Relaxed surfaces of ZrHf2Sc2N5 (I4/mmm)

Miller indices refer to the conventional cell with roughly a = 3.2 Å, c = 22.6 Å. A slab's termination, or an adsorbate's site, needn't be the most stable one. Unless it was free, the lattice is the bulk crystal's, which may come from another functional.

A (001) slab (2 Hf, 5 N, 2 Sc and 1 Zr atoms), relaxed in RPBE with the first 2 atoms held:
10
Lattice="3.232 0 0 0 3.232 0 0 0 24.0842" pbc="T T F"
Sc 0 0 11.978
N 1.616 1.616 12.036
N 1.616 1.616 7.442
Hf 0 0 7.603
N 0 0 9.694
Sc 1.616 1.616 9.803
N 0 0 14.257
Hf 1.616 1.616 14.254
Zr 0 0 16.478
N 1.616 1.616 16.637

A (001) slab with CO added as an adsorbate (1 C, 8 Hf, 20 N, 1 O, 8 Sc and 4 Zr atoms), relaxed in RPBE with the first 24 atoms held:
42
Lattice="6.4639 0 0 0 6.4639 0 0 0 24.0842" pbc="T T F"
N 1.616 1.616 6.192
N 4.848 1.616 6.192
N 1.616 4.848 6.192
N 4.848 4.848 6.192
Hf 0 0 6.353
Hf 3.232 0 6.353
Hf 0 3.232 6.353
Hf 3.232 3.232 6.353
N 0 0 8.444
N 3.232 0 8.444
N 0 3.232 8.444
N 3.232 3.232 8.444
Sc 1.616 1.616 8.553
Sc 4.848 1.616 8.553
Sc 1.616 4.848 8.553
Sc 4.848 4.848 8.553
Sc 0 0 10.728
Sc 3.232 0 10.728
Sc 0 3.232 10.728
Sc 3.232 3.232 10.728
N 1.616 1.616 10.786
N 4.848 1.616 10.786
N 1.616 4.848 10.786
N 4.848 4.848 10.786
N 0 0 13.039
N 3.232 0 13.029
Hf 1.594 1.638 13.006
Hf 4.87 1.638 13.006
N 0 3.232 12.991
N 3.232 3.232 13.039
Hf 1.594 4.826 13.006
Hf 4.87 4.826 13.006
Zr 3.232 0 15.221
Zr 0 0 15.254
N 1.646 1.586 15.339
N 4.818 1.586 15.339
Zr 3.232 3.232 15.254
N 1.645 4.877 15.339
N 4.819 4.877 15.339
Zr 0.001 3.231 15.378
C 0.008 3.217 17.677
O 0.015 3.204 18.842

A (001) slab with CO added as an adsorbate (1 C, 8 Hf, 20 N, 1 O, 8 Sc and 4 Zr atoms), relaxed in RPBE with the first 24 atoms held:
42
Lattice="6.4639 0 0 0 6.4639 0 0 0 24.0842" pbc="T T F"
N 1.616 1.616 6.192
N 4.848 1.616 6.192
N 1.616 4.848 6.192
N 4.848 4.848 6.192
Hf 0 0 6.353
Hf 3.232 0 6.353
Hf 0 3.232 6.353
Hf 3.232 3.232 6.353
N 0 0 8.444
N 3.232 0 8.444
N 0 3.232 8.444
N 3.232 3.232 8.444
Sc 1.616 1.616 8.553
Sc 4.848 1.616 8.553
Sc 1.616 4.848 8.553
Sc 4.848 4.848 8.553
Sc 0 0 10.728
Sc 3.232 0 10.728
Sc 0 3.232 10.728
Sc 3.232 3.232 10.728
N 1.616 1.616 10.786
N 4.848 1.616 10.786
N 1.616 4.848 10.786
N 4.848 4.848 10.786
Hf 1.606 1.588 13.003
Hf 4.85 1.585 13
N 3.236 3.231 13.035
Hf 1.606 4.875 13.003
Hf 4.85 4.877 12.999
N 6.453 6.463 13.029
N 6.46 3.231 13.057
N 3.24 6.463 13.053
Zr 3.24 3.231 15.225
N 4.837 1.635 15.332
N 1.636 1.704 15.258
Zr 6.455 3.231 15.25
N 1.637 4.758 15.257
N 4.838 4.827 15.332
Zr 0.07 6.463 15.413
Zr 3.149 6.463 15.394
C 1.377 6.462 17.238
O 2.465 6.459 17.774

A (001) slab with CO added as an adsorbate (1 C, 8 Hf, 20 N, 1 O, 8 Sc and 4 Zr atoms), relaxed in RPBE with the first 24 atoms held:
42
Lattice="6.4639 0 0 0 6.4639 0 0 0 24.0842" pbc="T T F"
N 1.616 1.616 6.197
N 4.848 1.616 6.197
N 1.616 4.848 6.197
N 4.848 4.848 6.197
Zr 0 0 6.356
Zr 3.232 0 6.356
Zr 0 3.232 6.356
Zr 3.232 3.232 6.356
N 0 0 8.577
N 3.232 0 8.577
Hf 1.616 1.616 8.58
Hf 4.848 1.616 8.58
N 0 3.232 8.577
N 3.232 3.232 8.577
Hf 1.616 4.848 8.58
Hf 4.848 4.848 8.58
N 1.616 1.616 10.798
N 4.848 1.616 10.798
N 1.616 4.848 10.798
N 4.848 4.848 10.798
Sc 0 0 10.857
Sc 3.232 0 10.857
Sc 0 3.232 10.857
Sc 3.232 3.232 10.857
Sc 1.596 1.596 13.047
Sc 4.868 1.596 13.047
Sc 1.596 4.869 13.048
Sc 4.868 4.869 13.048
N 0 0 13.103
N 3.232 3.232 13.122
N 3.232 0 13.152
N 0 3.232 13.152
Hf 3.231 0 15.246
Hf 0.001 3.232 15.246
Hf 3.232 3.232 15.202
Hf 0.001 0 15.36
N 1.639 1.639 15.357
N 4.826 1.639 15.358
N 1.639 4.825 15.356
N 4.826 4.826 15.357
C 0.016 6.443 17.673
O 0.031 6.422 18.837

A (110) slab (8 Hf, 20 N, 8 Sc and 4 Zr atoms), relaxed in RPBE:
40
Lattice="4.5707 0 0 -2.2853 11.4108 0 0 0 21.856" pbc="T T F"
N 2.285 0 7.43
N 0 2.309 7.506
N 2.285 4.528 7.492
N 0 6.882 7.492
N 2.285 9.102 7.506
Zr 0 0 7.603
Hf 2.285 2.342 7.628
Sc 0 4.596 7.583
Sc 2.285 6.815 7.583
Hf 0 9.069 7.628
N 0 0 9.677
N 2.285 2.341 9.721
N 0 9.07 9.721
Hf 0 2.33 9.842
N 0 4.555 9.755
Sc 2.285 4.617 9.811
Sc 0 6.794 9.811
N 2.285 6.855 9.755
Hf 2.285 9.081 9.842
Zr 2.285 0 9.86
Zr 0 0 11.996
Hf 2.285 2.33 12.014
Sc 0 4.617 12.045
Sc 2.285 6.794 12.045
Hf 0 9.081 12.014
N 0 2.341 12.135
N 2.285 4.555 12.101
N 0 6.855 12.101
N 2.285 9.07 12.135
N 2.285 0 12.179
Hf 0 2.342 14.228
Hf 2.285 9.069 14.228
Zr 2.285 0 14.253
N 2.285 2.309 14.35
Sc 2.285 4.596 14.273
Sc 0 6.815 14.273
N 0 9.102 14.35
N 0 0 14.426
N 0 4.528 14.364
N 2.285 6.882 14.364

A (110) slab with CO added as an adsorbate (1 C, 16 Hf, 40 N, 1 O, 16 Sc and 8 Zr atoms), relaxed in RPBE with the first 40 atoms held:
82
Lattice="9.1413 0 0 -2.2853 11.4108 0 0 0 21.856" pbc="T T F"
N 2.285 0 6.18
N 6.856 0 6.18
N 2.285 4.528 6.242
N 6.856 4.528 6.242
N 0 6.882 6.242
N 4.571 6.882 6.242
N 0 2.309 6.256
N 4.571 2.309 6.256
Sc 0 4.596 6.333
Sc 4.571 4.596 6.333
Sc 2.285 6.815 6.333
Sc 6.856 6.815 6.333
N 2.285 9.102 6.256
N 6.856 9.102 6.256
Zr 0 0 6.353
Zr 4.571 0 6.353
Hf 2.285 2.342 6.378
Hf 6.856 2.342 6.378
Hf 0 9.069 6.378
Hf 4.571 9.069 6.378
N 0 0 8.427
N 4.571 0 8.427
N 2.285 2.341 8.471
N 6.856 2.341 8.471
N 0 4.555 8.505
N 4.571 4.555 8.505
N 2.285 6.855 8.505
N 6.856 6.855 8.505
N 0 9.07 8.471
N 4.571 9.07 8.471
Zr 2.285 0 8.61
Zr 6.856 0 8.61
Hf 0 2.33 8.592
Hf 4.571 2.33 8.592
Sc 2.285 4.617 8.561
Sc 6.856 4.617 8.561
Sc 0 6.794 8.561
Sc 4.571 6.794 8.561
Hf 2.285 9.081 8.592
Hf 6.856 9.081 8.592
Zr 4.571 0.001 10.736
Zr 0 0.015 10.761
N 0 2.347 10.848
Hf 2.254 2.328 10.787
Hf 6.887 2.328 10.787
Sc 0 4.591 10.818
Sc 4.571 4.614 10.793
Sc 2.284 6.794 10.795
Sc 6.857 6.792 10.793
N 0 6.859 10.845
N 4.571 6.856 10.849
Hf 0 9.089 10.759
Hf 4.571 9.088 10.76
N 2.288 0.002 10.931
N 6.853 0 10.93
N 4.57 2.341 10.873
N 2.283 4.552 10.855
N 6.858 4.552 10.856
N 2.285 9.068 10.88
N 6.856 9.068 10.879
Zr 2.283 0.003 13.013
Zr 6.858 0.002 13.013
Hf 4.57 2.345 12.97
Sc 2.285 4.598 13.032
Sc 6.856 4.597 13.033
Sc 0 6.807 13.02
Sc 4.571 6.812 13.023
Hf 2.285 9.068 12.977
Hf 6.857 9.068 12.973
Hf 0 2.334 13.102
N 2.32 2.308 13.072
N 6.82 2.307 13.072
N 4.571 4.532 13.109
N 0.001 4.566 13.103
N 2.287 6.887 13.108
N 6.853 6.883 13.109
N 0.001 9.105 13.093
N 4.569 9.102 13.094
N 6.856 11.381 13.147
N 2.285 11.409 13.171
C -0.001 2.278 15.413
O 0.001 2.237 16.578

A (110) slab with CO added as an adsorbate (1 C, 16 Hf, 40 N, 1 O, 16 Sc and 8 Zr atoms), relaxed in RPBE with the first 40 atoms held:
82
Lattice="9.1413 0 0 -2.2853 11.4108 0 0 0 21.856" pbc="T T F"
N 2.285 0 6.18
N 6.856 0 6.18
N 2.285 4.528 6.242
N 6.856 4.528 6.242
N 0 6.882 6.242
N 4.571 6.882 6.242
N 0 2.309 6.256
N 4.571 2.309 6.256
Sc 0 4.596 6.333
Sc 4.571 4.596 6.333
Sc 2.285 6.815 6.333
Sc 6.856 6.815 6.333
N 2.285 9.102 6.256
N 6.856 9.102 6.256
Zr 0 0 6.353
Zr 4.571 0 6.353
Hf 2.285 2.342 6.378
Hf 6.856 2.342 6.378
Hf 0 9.069 6.378
Hf 4.571 9.069 6.378
N 0 0 8.427
N 4.571 0 8.427
N 2.285 2.341 8.471
N 6.856 2.341 8.471
N 0 4.555 8.505
N 4.571 4.555 8.505
N 2.285 6.855 8.505
N 6.856 6.855 8.505
N 0 9.07 8.471
N 4.571 9.07 8.471
Zr 2.285 0 8.61
Zr 6.856 0 8.61
Hf 0 2.33 8.592
Hf 4.571 2.33 8.592
Sc 2.285 4.617 8.561
Sc 6.856 4.617 8.561
Sc 0 6.794 8.561
Sc 4.571 6.794 8.561
Hf 2.285 9.081 8.592
Hf 6.856 9.081 8.592
Zr -2.277 11.403 10.75
Zr 2.26 11.408 10.748
Hf 2.277 2.297 10.778
Hf 6.845 2.324 10.768
Sc -0.002 4.617 10.792
Sc 4.569 4.613 10.799
Sc 2.293 6.796 10.794
Sc 6.86 6.82 10.814
N 0.003 6.856 10.848
Hf -0.021 9.091 10.788
Hf 4.607 9.089 10.775
N 6.847 0.008 10.935
N -0.011 2.341 10.883
N 4.56 2.334 10.893
N 2.286 4.554 10.853
N 6.852 4.557 10.854
N 4.579 6.861 10.857
N 2.297 9.065 10.876
N 6.858 9.071 10.887
N 2.291 0.009 10.962
Hf 4.546 2.337 12.989
Hf -0.003 2.353 12.978
Sc 2.287 4.608 13.023
Sc 6.85 4.609 13.026
Sc 0.002 6.815 13.024
Sc 4.591 6.829 13.033
N 0.102 9.029 13.005
Hf 2.293 9.059 12.972
Zr 4.567 11.407 13.015
N 9.052 0.101 13.05
N 2.27 2.306 13.09
N 6.83 2.314 13.094
N -0.002 4.53 13.104
N 4.565 4.518 13.11
N 2.31 6.867 13.106
N 6.862 6.868 13.116
N 4.566 9.113 13.087
Hf 6.906 9.117 13.139
N 2.286 11.4 13.146
Zr -0.072 11.334 13.163
C -1.315 10.113 14.932
O -0.565 10.847 15.55

A (110) slab with CO added as an adsorbate (1 C, 16 Hf, 40 N, 1 O, 16 Sc and 8 Zr atoms), relaxed in RPBE with the first 40 atoms held:
82
Lattice="9.1413 0 0 -2.2853 11.4108 0 0 0 21.856" pbc="T T F"
N 2.285 0 6.18
N 6.856 0 6.18
N 2.285 4.528 6.242
N 6.856 4.528 6.242
N 0 6.882 6.242
N 4.571 6.882 6.242
N 0 2.309 6.256
N 4.571 2.309 6.256
Sc 0 4.596 6.333
Sc 4.571 4.596 6.333
Sc 2.285 6.815 6.333
Sc 6.856 6.815 6.333
N 2.285 9.102 6.256
N 6.856 9.102 6.256
Zr 0 0 6.353
Zr 4.571 0 6.353
Hf 2.285 2.342 6.378
Hf 6.856 2.342 6.378
Hf 0 9.069 6.378
Hf 4.571 9.069 6.378
N 0 0 8.427
N 4.571 0 8.427
N 2.285 2.341 8.471
N 6.856 2.341 8.471
N 0 4.555 8.505
N 4.571 4.555 8.505
N 2.285 6.855 8.505
N 6.856 6.855 8.505
N 0 9.07 8.471
N 4.571 9.07 8.471
Zr 2.285 0 8.61
Zr 6.856 0 8.61
Hf 0 2.33 8.592
Hf 4.571 2.33 8.592
Sc 2.285 4.617 8.561
Sc 6.856 4.617 8.561
Sc 0 6.794 8.561
Sc 4.571 6.794 8.561
Hf 2.285 9.081 8.592
Hf 6.856 9.081 8.592
Zr 0.019 0 10.765
Zr 4.551 0 10.765
Hf 2.285 2.305 10.777
Hf 6.856 2.323 10.761
Sc 0.002 4.612 10.793
N 2.285 4.555 10.848
Sc 4.569 4.614 10.794
Sc 2.283 6.799 10.793
Sc 6.858 6.797 10.794
N 0 6.856 10.848
Hf 0 9.107 10.778
Hf 4.571 9.088 10.761
N 2.286 0 10.907
N 6.856 0 10.92
N -0.001 2.34 10.888
N 4.571 2.342 10.888
N 6.856 4.553 10.85
N 4.571 6.858 10.85
N 2.286 9.07 10.888
N 6.856 9.069 10.889
Zr 6.855 0 13
Hf 0.002 2.343 12.987
Hf 4.567 2.346 12.986
Sc 2.285 4.596 13.017
Sc 6.856 4.596 13.024
Sc -0.001 6.814 13.017
Sc 4.571 6.815 13.024
Hf 2.283 9.067 12.986
Hf 6.858 9.067 12.987
Zr 2.285 0 13.147
N 4.598 0.002 13.143
N 9.112 0.001 13.144
N 2.286 2.33 13.072
N 6.857 2.308 13.097
N -0.001 4.528 13.108
N 4.572 4.531 13.108
N 2.286 6.882 13.108
N 6.854 6.881 13.109
N -0.001 9.08 13.07
N 4.571 9.103 13.096
C -0.003 11.388 15.519
O -0.008 11.37 16.685
